Relaxed point defects in Si2CuN3 (Cmc21)

Each is one defect in a periodic cell, named by the atoms that it adds and removes. Nearby atoms may have rearranged, and its site needn't be the most stable one. Unless it was free, the lattice is the bulk crystal's, which may come from another functional.

Si in place of one N atom (Cu16N47Si33, charge +1), loosely relaxed in r2SCAN:
96
Lattice="0 -10.6034 0 -9.2139 -5.3017 0 0 -5.3017 -9.7326" pbc="T T T"
Cu -4.615 -15.227 -9.689
Si -1.568 -15.083 -9.729
Cu -4.597 -9.934 -9.686
Si -7.644 -9.782 -9.729
Cu -9.213 -12.622 -9.596
N -6.44 -17.816 -8.001
N -1.839 -15.152 -7.978
N -7.411 -15.149 -8.027
N -6.432 -12.513 -8.005
N -2.774 -12.512 -8.002
N -7.371 -9.852 -7.979
N -1.802 -9.846 -8.026
N -2.78 -7.208 -8.007
N -4.635 -14.665 -7.77
N 0.001 -11.959 -7.781
N -4.576 -9.358 -7.772
Cu -0.005 -13.969 -7.679
N -9.213 -11.976 -7.691
Si -7.662 -16.739 -7.324
Si -6.167 -14.112 -7.324
Si -3.119 -14.097 -7.313
Cu -9.213 -13.974 -7.251
Si -7.649 -11.465 -7.294
Si -1.551 -11.436 -7.325
Si -6.094 -8.797 -7.313
Si -3.045 -8.806 -7.324
Si -1.563 -6.164 -7.295
Cu -4.615 -16.619 -7.226
Cu -4.598 -11.309 -7.227
N -7.361 -16.632 -5.592
N -6.413 -14.025 -5.578
N -2.979 -14.019 -5.569
N -7.318 -11.412 -5.577
N -1.853 -11.329 -5.591
N -6.236 -8.721 -5.569
N -2.797 -8.722 -5.579
N -1.896 -6.108 -5.577
Si -9.212 -8.734 -5.409
N -4.604 -11.821 -5.267
N 0.001 -9.194 -5.284
N -4.612 -6.523 -5.265
Si -7.659 -15.051 -4.874
Si -6.111 -12.454 -4.868
Si -3.076 -12.404 -4.876
Si -7.425 -9.834 -4.865
Si -1.553 -9.748 -4.873
Si -3.102 -7.152 -4.87
Si -6.14 -7.105 -4.874
Si -1.79 -4.529 -4.869
Cu -4.645 -15.171 -4.788
Cu -4.567 -9.866 -4.79
Cu 0.001 -7.215 -4.791
Cu 0 -12.046 -4.67
N -7.4 -15.168 -3.128
N -6.431 -12.538 -3.137
N -2.772 -12.52 -3.142
N -7.317 -9.896 -3.111
N -1.811 -9.865 -3.127
N -6.444 -7.223 -3.141
N -2.78 -7.234 -3.139
N -1.892 -4.591 -3.113
N -4.626 -14.663 -2.822
N -9.212 -12.007 -2.843
N -4.584 -9.361 -2.823
N 0 -12.015 -2.711
Cu -0.011 -3.47 -2.658
Si -6.167 -14.117 -2.424
Si -7.653 -11.482 -2.436
Si -1.568 -11.457 -2.413
Cu -4.601 -11.328 -2.362
Si -6.122 -8.802 -2.42
Si -3.044 -8.812 -2.424
Si -7.646 -6.157 -2.412
Si -1.556 -6.18 -2.438
Cu -4.611 -6.027 -2.362
Si -3.09 -3.497 -2.421
Cu 0 -8.669 -2.326
N -6.455 -14.006 -0.695
N -7.391 -11.363 -0.701
N -1.853 -11.355 -0.685
N -6.438 -8.703 -0.703
N -2.757 -8.704 -0.695
N -7.36 -6.055 -0.686
N -1.823 -6.059 -0.703
N -2.771 -3.398 -0.705
N 0.001 -3.902 -0.539
N -4.617 -11.887 -0.42
N -4.598 -6.588 -0.422
N 0.001 -9.224 -0.348
Cu -9.212 -12.524 0
Si -6.161 -12.417 -0.004
Si -7.683 -9.754 -0.038
Si -6.14 -7.123 0
Si -3.052 -7.113 -0.006
Si -1.53 -4.45 -0.037
Si -3.074 -1.82 -0.002

Si in place of one N atom (Cu16N47Si33, charge -1), loosely relaxed in r2SCAN:
96
Lattice="0 -10.6034 0 -9.2139 -5.3017 0 0 -5.3017 -9.7326" pbc="T T T"
Cu -4.651 -15.267 -9.675
Si -6.137 -12.442 -9.727
Cu -4.562 -9.967 -9.675
Si -3.078 -7.14 -9.729
Cu -0.002 -7.37 -9.583
N -6.443 -17.829 -8.002
N -7.386 -15.156 -8.027
N -1.932 -15.209 -8.047
N -6.442 -12.526 -8.003
N -2.77 -12.527 -8.003
N -7.282 -9.905 -8.047
N -1.827 -9.856 -8.025
N -2.772 -7.224 -8.004
N -9.212 -17.167 -7.868
N -4.639 -14.657 -7.767
N -4.573 -9.356 -7.767
N 0 -6.669 -7.711
Cu 0 -13.979 -7.65
Si -7.677 -16.75 -7.337
Si -6.167 -14.114 -7.319
Si -3.105 -14.12 -7.317
Si -7.653 -11.446 -7.298
Si -1.534 -11.45 -7.337
Si -6.107 -8.818 -7.317
Si -3.046 -8.812 -7.318
Cu -0.001 -8.667 -7.254
Si -1.561 -6.144 -7.298
Cu -4.633 -16.617 -7.224
Cu -4.58 -11.316 -7.225
N -7.357 -16.641 -5.606
N -6.422 -14.028 -5.577
N -2.982 -14.044 -5.571
N -7.316 -11.41 -5.58
N -1.856 -11.341 -5.605
N -6.234 -8.744 -5.571
N -2.79 -8.727 -5.577
N -1.899 -6.105 -5.579
Si -0.002 -3.453 -5.496
N -4.599 -11.84 -5.265
N 0 -9.19 -5.286
N -4.616 -6.542 -5.265
Si -7.665 -15.07 -4.88
Si -6.118 -12.452 -4.872
Si -3.065 -12.432 -4.884
Si -7.488 -9.818 -4.852
Si -1.548 -9.769 -4.878
Si -3.096 -7.151 -4.873
Si -6.15 -7.132 -4.884
Si -1.727 -4.514 -4.851
Cu -4.65 -15.178 -4.794
Cu -4.563 -9.876 -4.795
Cu -0.001 -7.192 -4.814
Cu 0 -12.082 -4.659
N -7.391 -15.184 -3.141
N -6.438 -12.554 -3.143
N -2.777 -12.541 -3.146
N -7.266 -9.934 -3.107
N -1.823 -9.884 -3.139
N -2.776 -7.252 -3.144
N -6.436 -7.239 -3.145
N -1.949 -4.635 -3.107
N -4.635 -14.677 -2.817
N -4.577 -9.375 -2.819
N 0.001 -6.701 -2.848
N -9.212 -17.283 -2.691
Cu -9.207 -8.745 -2.617
Si -6.174 -14.128 -2.435
Si -7.649 -11.485 -2.435
Si -1.567 -11.475 -2.42
Cu -4.583 -11.349 -2.364
Si -6.121 -8.825 -2.422
Si -3.039 -8.826 -2.435
Si -7.645 -6.173 -2.419
Si -1.564 -6.184 -2.436
Cu -4.632 -6.048 -2.363
Si -3.092 -3.523 -2.422
Cu 0 -8.649 -2.336
N -6.467 -14.015 -0.713
N -7.382 -11.378 -0.702
N -1.884 -11.379 -0.706
N -6.437 -8.72 -0.702
N -2.748 -8.715 -0.713
N -7.329 -6.077 -0.705
N -1.831 -6.076 -0.703
N -2.777 -3.419 -0.701
N -0.001 -3.938 -0.514
N -4.623 -11.916 -0.419
N -0.001 -9.306 -0.4
N -4.591 -6.615 -0.418
Si -6.17 -12.44 -0.005
Si -7.681 -9.775 -0.03
Si -1.577 -9.812 -0.01
Cu -0.001 -7.324 -0.01
Si -3.043 -7.139 -0.006
Si -7.638 -4.509 -0.012
Si -1.533 -4.474 -0.029

Si in place of one N atom (Cu16N47Si33, charge -3), loosely relaxed in r2SCAN:
96
Lattice="0 -10.6034 0 -9.2139 -5.3017 0 0 -5.3017 -9.7326" pbc="T T T"
Si -7.634 -15.058 -9.723
Cu -9.19 -12.518 -9.68
Si -1.536 -9.814 -9.703
Cu -4.768 -9.927 -9.586
Cu -4.524 -15.288 -9.536
Cu -0.024 -12.838 -9.444
N -1.935 -15.343 -8.172
N -2.943 -12.393 -8.094
N -6.266 -17.698 -7.984
N -9.093 -16.91 -7.969
N -7.209 -15.094 -8.025
N -6.425 -12.49 -8.004
N -1.84 -9.938 -7.996
N -2.778 -7.275 -8.021
Si -7.968 -9.533 -7.823
N -4.434 -14.564 -7.662
N -4.572 -9.349 -7.684
N -0.058 -6.99 -7.648
Si -7.565 -16.676 -7.37
Si -1.546 -6.219 -7.358
Si -5.995 -14.062 -7.318
Si -2.761 -13.989 -7.294
Si -1.474 -11.707 -7.315
Cu -4.659 -11.343 -7.27
Si -3.006 -8.862 -7.326
Cu -0.063 -8.939 -7.257
Cu -4.569 -16.525 -7.24
Si -7.764 -11.59 -7.235
Si -6.072 -8.727 -7.238
Cu -0.409 -13.735 -6.92
N -7.347 -16.649 -5.606
N -6.408 -13.99 -5.581
N -1.873 -11.349 -5.567
N -2.749 -8.682 -5.589
N -1.802 -6.023 -5.6
N -2.887 -14.048 -5.454
N -7.432 -11.416 -5.473
N -6.341 -8.695 -5.465
N -9.207 -14.538 -5.253
N -4.622 -11.842 -5.26
N -4.575 -6.549 -5.274
N -9.195 -9.155 -4.952
Cu -9.189 -17.691 -4.897
Si -7.638 -15.057 -4.911
Si -3.083 -12.42 -4.858
Si -1.561 -9.779 -4.901
Si -6.115 -7.091 -4.859
Si -3.02 -7.091 -4.902
Cu -4.571 -15.167 -4.831
Cu -9.194 -12.569 -4.758
Si -6.151 -12.415 -4.846
Cu -4.619 -9.892 -4.808
Si -7.635 -9.763 -4.838
Si -1.553 -4.432 -4.842
N -7.352 -15.171 -3.181
N -1.865 -9.882 -3.174
N -2.738 -7.21 -3.169
N -6.43 -12.517 -3.125
N -2.788 -12.526 -3.128
N -7.297 -9.876 -3.113
N -6.436 -7.201 -3.147
N -1.88 -4.583 -3.118
N -0.005 -11.995 -2.905
N -4.595 -9.315 -2.855
N -4.605 -14.652 -2.827
N -9.191 -11.919 -2.817
Cu -0.031 -8.603 -2.572
Si -6.141 -14.1 -2.468
Si -1.553 -11.471 -2.482
Si -3.05 -8.79 -2.468
Si -7.677 -6.159 -2.499
Si -7.627 -11.431 -2.407
Cu -4.571 -11.266 -2.364
Si -6.135 -8.785 -2.425
Si -1.545 -6.136 -2.424
Cu -4.609 -6.03 -2.448
Si -3.061 -3.517 -2.418
Cu -0.004 -3.338 -2.322
N -6.46 -13.983 -0.768
N -1.826 -11.4 -0.764
N -7.434 -6.06 -0.783
N -7.287 -11.321 -0.705
N -0.117 -9.225 -0.72
N -6.459 -8.66 -0.716
N -2.821 -8.69 -0.745
N -1.896 -6.052 -0.731
N -2.741 -3.423 -0.701
N -4.565 -11.902 -0.46
N -4.681 -6.535 -0.511
N -9.2 -9.256 -0.407
Si -7.778 -15.032 -0.197
Si -1.595 -9.793 -0.1
Si -3.143 -7.086 -0.058
Si -6.112 -12.415 -0.01
Si -6.204 -7.074 -0.021
Si -3.032 -1.848 -0.014

Si in place of one N atom (Cu16N47Si33, charge -2, atomic moments summing to 0.6 μB), loosely relaxed in r2SCAN:
96
Lattice="0 -10.6034 0 -9.2139 -5.3017 0 0 -5.3017 -9.7326" pbc="T T T"
Cu -9.191 -12.504 -9.681
Si -1.542 -9.792 -9.723
Cu -4.556 -15.249 -9.614
Cu -4.772 -9.916 -9.592
Cu -0.019 -12.791 -9.517
N -1.886 -15.269 -8.112
N -2.868 -12.453 -8.06
N -6.281 -17.703 -7.989
N -7.279 -15.119 -8.018
N -6.44 -12.517 -8
N -1.837 -9.907 -8.003
N -2.788 -7.235 -8.016
N -9.129 -17.031 -7.893
Si -7.922 -9.57 -7.835
N -4.506 -14.606 -7.692
N -4.552 -9.341 -7.688
N -0.072 -6.978 -7.653
Si -7.579 -16.706 -7.349
Cu -4.569 -16.577 -7.251
Si -6.058 -14.088 -7.316
Si -2.91 -14.057 -7.312
Si -1.512 -11.572 -7.309
Cu -4.682 -11.319 -7.26
Si -3.005 -8.824 -7.316
Si -1.543 -6.2 -7.337
Si -7.767 -11.609 -7.23
Cu -0.035 -8.915 -7.245
Si -6.054 -8.727 -7.233
Cu -0.3 -13.664 -6.996
N -7.346 -16.658 -5.596
N -6.414 -14.005 -5.581
N -1.87 -11.334 -5.574
N -2.744 -8.672 -5.582
N -1.801 -6.025 -5.587
N -2.818 -14.032 -5.52
N -7.43 -11.425 -5.472
N -6.332 -8.698 -5.462
N -9.204 -14.542 -5.252
N -4.615 -11.868 -5.281
N -4.574 -6.538 -5.271
N -9.197 -9.158 -5.02
Cu -9.204 -17.726 -4.888
Si -7.641 -15.068 -4.901
Si -6.149 -12.425 -4.852
Si -3.071 -12.418 -4.873
Si -1.558 -9.764 -4.886
Si -6.11 -7.094 -4.853
Si -3.024 -7.086 -4.887
Cu -4.563 -15.161 -4.824
Cu -9.188 -12.575 -4.755
Cu -4.622 -9.918 -4.8
Si -7.634 -9.765 -4.849
Si -1.537 -4.446 -4.837
N -7.347 -15.175 -3.176
N -1.866 -9.877 -3.166
N -2.748 -7.207 -3.154
N -6.422 -12.517 -3.13
N -2.779 -12.525 -3.143
N -7.319 -9.869 -3.115
N -6.426 -7.202 -3.14
N -1.869 -4.575 -3.119
N -0.006 -11.99 -2.904
N -4.596 -9.323 -2.853
N -4.595 -14.657 -2.844
N -9.196 -11.924 -2.82
Cu -0.03 -8.605 -2.57
Si -6.133 -14.103 -2.474
Si -1.551 -11.463 -2.472
Si -3.055 -8.79 -2.46
Si -7.671 -6.164 -2.498
Si -7.631 -11.437 -2.417
Cu -4.585 -11.283 -2.378
Si -6.137 -8.791 -2.429
Si -1.546 -6.137 -2.422
Cu -4.61 -6.026 -2.398
Si -3.057 -3.509 -2.424
Cu -9.197 -8.621 -2.312
N -6.447 -13.989 -0.775
N -7.428 -6.074 -0.784
N -1.831 -11.38 -0.745
N -7.31 -11.336 -0.705
N -0.103 -9.223 -0.715
N -6.445 -8.679 -0.709
N -2.819 -8.692 -0.73
N -1.889 -6.046 -0.719
N -2.744 -3.406 -0.704
N -4.575 -11.891 -0.459
N -4.667 -6.542 -0.46
N -9.202 -9.252 -0.404
Si -7.762 -15.041 -0.208
Si -1.578 -9.774 -0.082
Si -6.118 -12.42 -0.014
Si -7.64 -9.764 -0.002
Si -6.204 -7.086 -0.012
Si -3.123 -7.092 -0.04
Si -3.043 -1.831 -0.016

Si in place of one Cu atom (Cu15N48Si33, charge +3), loosely relaxed in r2SCAN:
96
Lattice="0 -10.6034 0 -9.2139 -5.3017 0 0 -5.3017 -9.7326" pbc="T T T"
Cu -4.607 -15.182 -9.684
Si -1.608 -15.036 -9.725
Cu -4.64 -9.88 -9.681
Si -7.632 -9.735 -9.725
Cu -0.014 -7.3 -9.607
N -0.013 -14.395 -9.546
N -6.445 -17.816 -8.022
N -7.464 -15.199 -8.012
N -6.47 -12.513 -8.019
N -2.798 -12.508 -8.021
N -1.775 -9.896 -8.013
N -2.772 -7.207 -8.018
N -1.766 -15.069 -7.904
N -7.473 -9.768 -7.903
N -4.648 -14.651 -7.74
N -4.59 -9.353 -7.737
N -0.013 -6.637 -7.711
Si -0.013 -14.181 -7.611
N -0.013 -12.325 -7.616
Si -7.662 -16.799 -7.294
Si -6.205 -14.12 -7.315
Si -3.15 -14.056 -7.275
Si -7.668 -11.488 -7.276
Si -1.575 -11.495 -7.293
Si -6.088 -8.757 -7.275
Si -3.034 -8.818 -7.314
Cu -0.012 -8.691 -7.263
Si -1.571 -6.184 -7.277
Cu -4.576 -16.599 -7.233
Cu -4.636 -11.312 -7.235
N -0.012 -3.898 -5.698
N -7.407 -16.646 -5.571
N -6.455 -13.999 -5.58
N -2.79 -13.958 -5.577
N -7.399 -11.349 -5.564
N -1.831 -11.342 -5.571
N -6.445 -8.662 -5.575
N -2.783 -8.695 -5.58
N -1.841 -6.046 -5.563
N -4.621 -11.85 -5.3
N -0.012 -9.179 -5.291
N -4.619 -6.551 -5.302
Si -7.687 -15.048 -4.885
Si -6.156 -12.408 -4.874
Si -3.078 -12.375 -4.862
Si -7.672 -9.733 -4.943
Si -1.551 -9.744 -4.885
Si -6.161 -7.076 -4.863
Si -3.083 -7.106 -4.874
Si -1.567 -4.429 -4.944
Cu -4.661 -15.209 -4.786
Cu -4.577 -9.909 -4.776
Cu -0.012 -7.187 -4.816
Cu -0.013 -12.69 -4.722
N -7.446 -9.831 -3.197
N -1.793 -4.529 -3.197
N -7.434 -15.128 -3.123
N -6.44 -12.494 -3.143
N -2.785 -12.478 -3.133
N -1.804 -9.826 -3.122
N -6.454 -7.178 -3.134
N -2.798 -7.19 -3.143
N -4.608 -14.63 -2.86
N -0.012 -12.004 -2.856
N -4.629 -9.328 -2.855
N -0.012 -6.721 -2.83
Cu -0.018 -8.696 -2.645
Si -6.157 -14.087 -2.451
Si -7.678 -11.44 -2.474
Si -6.184 -8.781 -2.464
Si -3.081 -8.783 -2.45
Si -1.56 -6.137 -2.475
Si -3.055 -3.479 -2.464
Cu -0.014 -3.426 -2.507
Si -1.552 -11.435 -2.441
Cu -4.635 -11.286 -2.372
Si -7.686 -6.134 -2.442
Cu -4.605 -5.983 -2.37
N -6.465 -13.977 -0.712
N -7.407 -11.34 -0.725
N -1.81 -11.312 -0.691
N -6.468 -8.688 -0.723
N -2.776 -8.673 -0.711
N -7.432 -6.011 -0.691
N -1.834 -6.037 -0.726
N -2.775 -3.385 -0.722
N -0.014 -3.883 -0.483
N -4.606 -11.846 -0.422
N -4.637 -6.545 -0.421
Cu -0.013 -7.011 -0.098
Si -6.154 -12.381 -0.024
Si -7.697 -9.745 -0.036
Si -6.182 -7.102 -0.025
Si -3.087 -7.077 -0.025
Si -1.544 -4.442 -0.036
Si -3.061 -1.798 -0.025

Si in place of one Cu atom (Cu15N48Si33, charge +2, atomic moments summing to 0.7 μB), loosely relaxed in r2SCAN:
96
Lattice="0 -10.6034 0 -9.2139 -5.3017 0 0 -5.3017 -9.7326" pbc="T T T"
Cu -4.637 -15.209 -9.675
Cu -0.013 -12.498 -9.68
Cu -4.627 -9.873 -9.692
Cu -0.035 -7.278 -9.643
N -1.991 -15.245 -8.058
N -6.426 -17.778 -8.006
N -7.442 -15.133 -8.008
N -6.479 -12.451 -8.01
N -2.733 -12.544 -8.034
N -1.798 -9.907 -8.02
N -2.787 -7.27 -8.034
N -7.514 -9.707 -7.934
N -4.68 -14.606 -7.738
N -4.614 -9.367 -7.734
N -0.03 -6.627 -7.735
N -9.149 -17.472 -7.569
Si -9.167 -19.302 -7.312
Si -7.598 -16.702 -7.274
Si -6.211 -14.053 -7.308
Si -3.125 -14.112 -7.336
Si -1.561 -11.477 -7.298
Si -7.705 -11.433 -7.288
Si -3.051 -8.845 -7.322
Si -6.104 -8.744 -7.289
Si -1.611 -6.189 -7.337
Cu -4.635 -16.566 -7.234
Cu -4.66 -11.301 -7.229
Cu -0.007 -8.601 -7.223
N -7.37 -16.616 -5.55
N -6.469 -13.97 -5.575
N -2.761 -13.989 -5.62
N -1.824 -11.359 -5.576
N -7.384 -11.321 -5.571
N -2.785 -8.715 -5.589
N -6.453 -8.642 -5.578
N -1.834 -6.057 -5.598
N -9.193 -9.162 -5.522
N -4.61 -11.872 -5.307
N -0.015 -9.201 -5.291
N -4.601 -6.553 -5.304
Si -7.683 -15.025 -4.859
Si -6.156 -12.396 -4.868
Si -3.067 -12.411 -4.888
Si -1.553 -9.757 -4.877
Si -7.632 -9.735 -4.893
Si -3.065 -7.118 -4.891
Si -1.568 -4.462 -4.938
Cu -4.63 -15.201 -4.804
Cu -4.576 -9.928 -4.786
Cu -0.027 -7.224 -4.81
Si -6.14 -7.065 -4.849
Cu -0.006 -12.546 -4.734
N -2.774 -12.517 -3.163
N -7.426 -9.83 -3.162
N -2.784 -7.203 -3.159
N -1.791 -4.551 -3.198
N -7.403 -15.129 -3.125
N -6.435 -12.486 -3.136
N -1.842 -9.857 -3.145
N -6.444 -7.178 -3.126
N -4.609 -14.642 -2.871
N -9.211 -12.019 -2.861
N -4.634 -9.327 -2.874
N -0.001 -11.994 -2.838
Si -1.562 -11.454 -2.456
Si -7.68 -11.443 -2.451
Si -3.081 -8.796 -2.461
Si -1.542 -6.159 -2.473
Si -3.053 -3.504 -2.475
Si -6.151 -14.084 -2.445
Cu -4.637 -11.283 -2.373
Si -6.172 -8.775 -2.444
Si -7.674 -6.121 -2.432
Cu -4.59 -5.991 -2.353
Cu -0.012 -3.385 -2.441
Cu -0.023 -8.687 -2.347
N -6.459 -13.98 -0.703
N -1.846 -11.372 -0.728
N -7.417 -11.34 -0.702
N -6.461 -8.674 -0.711
N -2.808 -8.705 -0.73
N -1.81 -6.067 -0.724
N -7.396 -6.011 -0.691
N -2.791 -3.426 -0.734
N -0.018 -3.894 -0.455
N -4.614 -11.863 -0.435
N -0.053 -9.185 -0.357
N -4.611 -6.548 -0.402
Si -7.7 -15.024 -0.039
Si -6.16 -12.383 -0.02
Si -1.614 -9.787 -0.036
Si -7.69 -9.733 -0.026
Si -6.166 -7.082 -0.015
Si -3.063 -7.114 -0.034
Si -1.551 -4.466 -0.037
Si -3.076 -1.834 -0.035

One Cu vacancy (Cu31N96Si64, charge -1), loosely relaxed in r2SCAN:
191
Lattice="-9.2139 0 -9.7326 9.2139 0 -9.7326 -9.2139 -10.6034 0" pbc="T T T"
N -7.313 -9.894 -17.761
N -6.444 -7.21 -17.739
N -2.77 -1.915 -17.741
N -4.603 -4.034 -17.45
N 0 -1.373 -17.455
Si -6.162 -8.806 -17.05
Cu -4.618 -5.994 -16.961
Si -3.055 -3.496 -17.042
Si -1.55 -0.831 -17.048
Si 1.55 -0.83 -17.048
N -6.439 -8.702 -15.315
N -7.37 -6.046 -15.31
N -1.832 -6.05 -15.308
N -6.442 -3.397 -15.308
N -2.77 -3.399 -15.307
N -1.831 -0.747 -15.311
N 1.83 -0.747 -15.311
N -9.215 -9.21 -15.014
N -4.605 -6.573 -15.017
N -0.001 -3.922 -15.019
N -4.605 -1.271 -15.019
Si -10.738 -9.747 -14.629
Si -7.691 -9.747 -14.629
Cu -9.213 -7.277 -14.558
Si -6.157 -7.115 -14.616
Si -3.057 -7.11 -14.609
Si -7.665 -4.463 -14.612
Si -1.548 -4.46 -14.608
Si -6.154 -1.809 -14.611
Si -3.053 -1.803 -14.612
Cu -4.619 -9.913 -14.533
Cu -4.603 -4.616 -14.528
Cu -0.001 -1.956 -14.539
N -11.057 -9.857 -12.883
N -7.372 -9.857 -12.883
N -11.989 -7.205 -12.878
N -6.44 -7.206 -12.878
N -2.771 -7.206 -12.875
N -7.378 -4.554 -12.876
N -1.834 -4.556 -12.874
N 1.833 -4.556 -12.874
N -6.442 -1.905 -12.876
N -2.772 -1.905 -12.877
N 2.771 -1.905 -12.877
N -13.824 -9.331 -12.587
N -4.604 -9.332 -12.587
N -9.214 -6.68 -12.597
N 0 -6.688 -12.578
N -4.605 -4.031 -12.585
N 0 -1.38 -12.587
Si -12.271 -8.798 -12.182
Si -6.157 -8.798 -12.182
Si -3.056 -8.795 -12.172
Si -10.761 -6.147 -12.183
Si -7.667 -6.147 -12.183
Si -1.549 -6.147 -12.17
Si 1.549 -6.147 -12.169
Si -6.155 -3.494 -12.177
Si -3.056 -3.493 -12.175
Si 3.056 -3.493 -12.175
Si -1.55 -0.837 -12.184
Si 1.549 -0.836 -12.184
Cu -9.214 -8.644 -12.114
Cu -4.61 -5.99 -12.093
Cu -9.215 -3.337 -12.097
Cu 0 -3.335 -12.089
Cu -4.608 -0.684 -12.093
Cu 4.607 -0.684 -12.093
N -15.66 -8.7 -10.441
N -11.984 -8.7 -10.445
N -6.444 -8.701 -10.446
N -2.77 -8.7 -10.441
N -11.049 -6.051 -10.446
N -7.38 -6.051 -10.446
N -1.844 -6.046 -10.443
N 1.844 -6.045 -10.444
N -6.443 -3.398 -10.443
N -2.769 -3.397 -10.441
N 2.769 -3.397 -10.442
N -7.383 -0.748 -10.445
N -1.836 -0.747 -10.446
N 1.835 -0.746 -10.446
N 7.382 -0.748 -10.445
N -9.215 -9.223 -10.162
N -13.821 -6.576 -10.151
N -4.608 -6.575 -10.151
N -9.215 -3.924 -10.156
N -4.611 -1.273 -10.153
N 4.609 -1.273 -10.153
N -0.001 -9.225 -10.131
N -0.001 -3.928 -10.149
Cu -13.818 -9.918 -9.658
Cu -4.611 -9.918 -9.658
Si -16.88 -9.762 -9.72
Si -10.762 -9.761 -9.747
Si -7.667 -9.761 -9.747
Si -1.55 -9.763 -9.72
Cu -9.214 -7.267 -9.667
Si -15.374 -7.112 -9.739
Si -12.272 -7.112 -9.746
Si -6.157 -7.112 -9.746
Si -3.056 -7.112 -9.738
Cu -4.608 -4.617 -9.66
Cu 4.608 -4.617 -9.66
Si -10.763 -4.462 -9.746
Si -7.666 -4.461 -9.746
Si -1.551 -4.465 -9.736
Si 1.549 -4.465 -9.736
Cu -9.214 -1.966 -9.658
Cu 0 -1.967 -9.664
Si -6.161 -1.807 -9.74
Si -3.06 -1.807 -9.746
Si 3.058 -1.808 -9.746
Si 6.16 -1.807 -9.74
Cu -0.01 -7.316 -9.551
N -11.044 -9.855 -8.01
N -7.385 -9.854 -8.01
N -1.902 -9.895 -8.028
N -11.982 -7.205 -8.012
N -6.447 -7.205 -8.012
N -2.771 -7.209 -8.006
N -11.047 -4.558 -8.011
N -7.381 -4.558 -8.011
N -1.849 -4.554 -8.008
N 1.847 -4.554 -8.008
N -6.445 -1.915 -8.008
N -2.774 -1.903 -8.011
N 2.773 -1.903 -8.011
N -13.813 -9.328 -7.718
N -4.616 -9.328 -7.718
N -9.214 -6.686 -7.721
N 0 -6.645 -7.699
N -4.611 -4.034 -7.718
N 0 -1.381 -7.721
Si -12.268 -8.793 -7.31
Si -6.16 -8.793 -7.31
Si -3.052 -8.806 -7.317
Si -1.532 -6.154 -7.31
Si 1.531 -6.154 -7.311
Si -10.762 -6.146 -7.311
Si -7.666 -6.146 -7.311
Si -6.16 -3.496 -7.31
Si -3.061 -3.495 -7.311
Si 3.061 -3.496 -7.311
Si -1.549 -0.843 -7.312
Si 1.549 -0.843 -7.312
Cu -9.215 -8.642 -7.227
Cu -4.597 -5.994 -7.229
Cu -9.214 -3.327 -7.226
Cu 0 -3.342 -7.233
Cu -4.602 -0.683 -7.227
Cu 4.601 -0.683 -7.227
N -11.981 -8.698 -5.575
N -6.448 -8.699 -5.575
N -2.775 -8.701 -5.582
N -7.382 -6.049 -5.576
N -1.845 -6.046 -5.577
N -6.444 -3.399 -5.574
N -2.773 -3.397 -5.575
N -1.837 -0.747 -5.578
N 1.836 -0.747 -5.578
N -9.215 -9.225 -5.285
N -4.611 -6.573 -5.285
N -0.001 -3.923 -5.288
N -4.61 -1.271 -5.286
Si -10.764 -9.762 -4.875
Si -7.666 -9.762 -4.875
Si -6.158 -7.111 -4.876
Si -3.058 -7.114 -4.884
Si -7.667 -4.46 -4.875
Si -1.55 -4.463 -4.88
Si -6.163 -1.804 -4.88
Si -3.061 -1.808 -4.878
Cu -4.595 -9.913 -4.799
Cu -9.214 -7.267 -4.788
Cu -4.611 -4.616 -4.795
Cu 0 -1.967 -4.798
N -11.049 -9.857 -3.142
N -7.379 -9.856 -3.142
N -6.444 -7.206 -3.142
N -1.837 -4.554 -3.144
N -2.773 -1.904 -3.144
N -4.609 -4.031 -2.853
N 0 -1.38 -2.859
Si -6.158 -8.795 -2.439
Cu -4.605 -5.99 -2.36
Si -3.059 -3.494 -2.444
Si -1.548 -0.842 -2.443
Si 1.548 -0.842 -2.443
Cu -9.215 -8.642 -2.33
N -2.771 -3.398 -0.71
